Relaxed structures: CuF3

Biaxial strain was applied to CuF3 in the (10-10) plane. Positive strain is tensile. The atoms and the rest of the lattice relaxed, so that the only stress is the imposed one.

CuF3 (R-3c), relaxed in PBEsol (our DFT code):
{"group": "R-3c", "cell": {"a": 5.066, "c": 12.931}, "sites": [["Cu", "6b", 0, 0, 0], ["F", "18e", 0, 0.4086, 0.25]]}

CuF3 (R-3c), relaxed in WC (SIESTA):
{"group": "R-3c", "cell": {"a": 4.798, "c": 13.207}, "sites": [["Cu", "6b", 0, 0, 0], ["F", "18e", 0, 0.3578, 0.75]]}

CuF3 (R-3c), -2.4% biaxial strain in the (10-10) plane, relaxed in r2SCAN (our DFT code):
{"group": "C2/c", "cell": {"a": 8.856, "b": 4.919, "c": 5.19, "beta": 125.83}, "sites": [["Cu", "4d", 0.25, 0.25, 0.5], ["F", "4e", 0, 0.1443, 0.25], ["F", "8f", 0.1977, 0.4512, 0.1473]]}

CuF3 (R-3c), -2.4% biaxial strain in the (10-10) plane, relaxed in PBEsol (our DFT code):
{"group": "C2/c", "cell": {"a": 8.868, "b": 4.944, "c": 5.196, "beta": 125.59}, "sites": [["Cu", "4d", 0.25, 0.25, 0.5], ["F", "4e", 0, 0.1454, 0.25], ["F", "8f", 0.1984, 0.4496, 0.1498]]}

CuF3 (R-3c), -2.4% biaxial strain in the (10-10) plane, relaxed in HSE06 (our DFT code) (doubtful):
{"group": "C2/c", "cell": {"a": 8.584, "b": 5.155, "c": 5.508, "beta": 126.53}, "sites": [["Cu", "4d", 0.25, 0.25, 0.5], ["F", "4e", 0, 0.3661, 0.25], ["F", "8f", 0.1858, 0.0249, 0.0979]]}

CuF3 (R-3c), -2.4% biaxial strain in the (10-10) plane, relaxed in WC (SIESTA):
{"group": "C2/c", "cell": {"a": 8.554, "b": 4.684, "c": 5.214, "beta": 124.54}, "sites": [["Cu", "4d", 0.25, 0.25, 0.5], ["F", "4e", 0, 0.1007, 0.25], ["F", "8f", 0.1769, 0.4273, 0.7463]]}

CuF3 (R-3c), -1.2% biaxial strain in the (10-10) plane, relaxed in r2SCAN (our DFT code):
{"group": "C2/c", "cell": {"a": 8.791, "b": 4.979, "c": 5.195, "beta": 124.97}, "sites": [["Cu", "4d", 0.25, 0.25, 0.5], ["F", "4e", 0, 0.1507, 0.25], ["F", "8f", 0.2009, 0.4529, 0.7499]]}

CuF3 (R-3c), -1.2% biaxial strain in the (10-10) plane, relaxed in PBEsol (our DFT code):
{"group": "C2/c", "cell": {"a": 8.84, "b": 5.005, "c": 5.202, "beta": 125.06}, "sites": [["Cu", "4d", 0.25, 0.25, 0.5], ["F", "4e", 0, 0.152, 0.25], ["F", "8f", 0.2014, 0.4519, 0.7491]]}

CuF3 (R-3c), -1.2% biaxial strain in the (10-10) plane, relaxed in HSE06 (our DFT code) (doubtful):
{"group": "C2/c", "cell": {"a": 8.672, "b": 5.219, "c": 5.537, "beta": 127.41}, "sites": [["Cu", "4d", 0.25, 0.25, 0.5], ["F", "4e", 0, 0.3657, 0.25], ["F", "8f", 0.1867, 0.0193, 0.1007]]}

CuF3 (R-3c), -1.2% biaxial strain in the (10-10) plane, relaxed in WC (SIESTA):
{"group": "C2/c", "cell": {"a": 8.423, "b": 4.741, "c": 5.204, "beta": 123.33}, "sites": [["Cu", "4d", 0.25, 0.25, 0.5], ["F", "4e", 0, 0.1042, 0.25], ["F", "8f", 0.1781, 0.4274, 0.7485]]}

CuF3 (R-3c), +1.2% biaxial strain in the (10-10) plane, relaxed in r2SCAN (our DFT code):
{"group": "C2/c", "cell": {"a": 8.656, "b": 5.1, "c": 5.205, "beta": 123.11}, "sites": [["Cu", "4d", 0.25, 0.25, 0.5], ["F", "4e", 0, 0.1639, 0.25], ["F", "8f", 0.2058, 0.4545, 0.7473]]}

CuF3 (R-3c), +1.2% biaxial strain in the (10-10) plane, relaxed in PBEsol (our DFT code):
{"group": "C2/c", "cell": {"a": 8.71, "b": 5.126, "c": 5.218, "beta": 123.3}, "sites": [["Cu", "4d", 0.25, 0.25, 0.5], ["F", "4e", 0, 0.1647, 0.25], ["F", "8f", 0.2067, 0.4569, 0.7496]]}

CuF3 (R-3c), +1.2% biaxial strain in the (10-10) plane, relaxed in HSE06 (our DFT code) (doubtful):
{"group": "C2/c", "cell": {"a": 8.247, "b": 5.345, "c": 5.293, "beta": 124.58}, "sites": [["Cu", "4d", 0.25, 0.25, 0.5], ["F", "4e", 0, 0.3727, 0.25], ["F", "8f", 0.1854, 0.1014, 0.7196]]}

CuF3 (R-3c), +1.2% biaxial strain in the (10-10) plane, relaxed in WC (SIESTA):
{"group": "C2/c", "cell": {"a": 8.222, "b": 4.856, "c": 5.206, "beta": 121.18}, "sites": [["Cu", "4d", 0.25, 0.25, 0.5], ["F", "4e", 0, 0.1123, 0.25], ["F", "8f", 0.1802, 0.431, 0.7509]]}

CuF3 (R-3c), +2.4% biaxial strain in the (10-10) plane, relaxed in r2SCAN (our DFT code) (doubtful):
{"group": "C2/c", "cell": {"a": 8.612, "b": 5.161, "c": 5.224, "beta": 122.39}, "sites": [["Cu", "4d", 0.25, 0.25, 0.5], ["F", "4e", 0, 0.1704, 0.25], ["F", "8f", 0.2085, 0.458, 0.7461]]}

CuF3 (R-3c), +2.4% biaxial strain in the (10-10) plane, relaxed in PBEsol (our DFT code):
{"group": "C2/c", "cell": {"a": 8.645, "b": 5.187, "c": 5.23, "beta": 122.45}, "sites": [["Cu", "4d", 0.25, 0.25, 0.5], ["F", "4e", 0, 0.1704, 0.25], ["F", "8f", 0.2088, 0.4599, 0.7476]]}

CuF3 (R-3c), +2.4% biaxial strain in the (10-10) plane, relaxed in vdW-DF2 (VASP):
{"group": "C2/c", "cell": {"a": 8.626, "b": 5.19, "c": 5.358, "beta": 121.34}, "sites": [["Cu", "4d", 0.25, 0.25, 0.5], ["F", "4e", 0, 0.1426, 0.25], ["F", "8f", 0.1942, 0.4442, 0.7498]]}

CuF3 (R-3c), +2.4% biaxial strain in the (10-10) plane, relaxed in HSE06 (our DFT code) (doubtful):
{"group": "C2/c", "cell": {"a": 8.25, "b": 5.409, "c": 5.348, "beta": 124.5}, "sites": [["Cu", "4d", 0.25, 0.25, 0.5], ["F", "4e", 0, 0.369, 0.25], ["F", "8f", 0.1859, 0.1006, 0.7165]]}

CuF3 (R-3c), +2.4% biaxial strain in the (10-10) plane, relaxed in WC (SIESTA):
{"group": "C2/c", "cell": {"a": 8.125, "b": 4.914, "c": 5.212, "beta": 120.15}, "sites": [["Cu", "4d", 0.25, 0.25, 0.5], ["F", "4e", 0, 0.1157, 0.25], ["F", "8f", 0.181, 0.4331, 0.7518]]}

CuF3 (R-3c), +2.4% biaxial strain in the (10-10) plane, other dimensions held, relaxed in r2SCAN (our DFT code):
{"group": "C2/c", "cell": {"a": 8.729, "b": 5.161, "c": 5.285, "beta": 123.4}, "sites": [["Cu", "4d", 0.25, 0.25, 0.5], ["F", "4e", 0, 0.1731, 0.25], ["F", "8f", 0.2108, 0.4645, 0.741]]}

CuF3 (R-3c), +2.4% biaxial strain in the (10-10) plane, other dimensions held, relaxed in PBEsol (our DFT code):
{"group": "C2/c", "cell": {"a": 8.774, "b": 5.187, "c": 5.295, "beta": 123.53}, "sites": [["Cu", "4d", 0.25, 0.25, 0.5], ["F", "4e", 0, 0.1733, 0.25], ["F", "8f", 0.2116, 0.4664, 0.745]]}

CuF3 (R-3c), +2.4% biaxial strain in the (10-10) plane, other dimensions held, relaxed in HSE06 (our DFT code) (doubtful):
{"group": "C2/c", "cell": {"a": 9.149, "b": 5.409, "c": 5.367, "beta": 124.63}, "sites": [["Cu", "4d", 0.25, 0.25, 0.5], ["F", "4e", 0, 0.1915, 0.25], ["F", "8f", 0.2219, 0.4097, 0.7465]]}

CuF3 (R-3c), +2.4% biaxial strain in the (10-10) plane, other dimensions held, relaxed in WC (SIESTA):
{"group": "C2/c", "cell": {"a": 8.312, "b": 4.914, "c": 5.291, "beta": 121.58}, "sites": [["Cu", "4d", 0.25, 0.25, 0.5], ["F", "4e", 0, 0.119, 0.25], ["F", "8f", 0.1847, 0.4371, 0.7497]]}
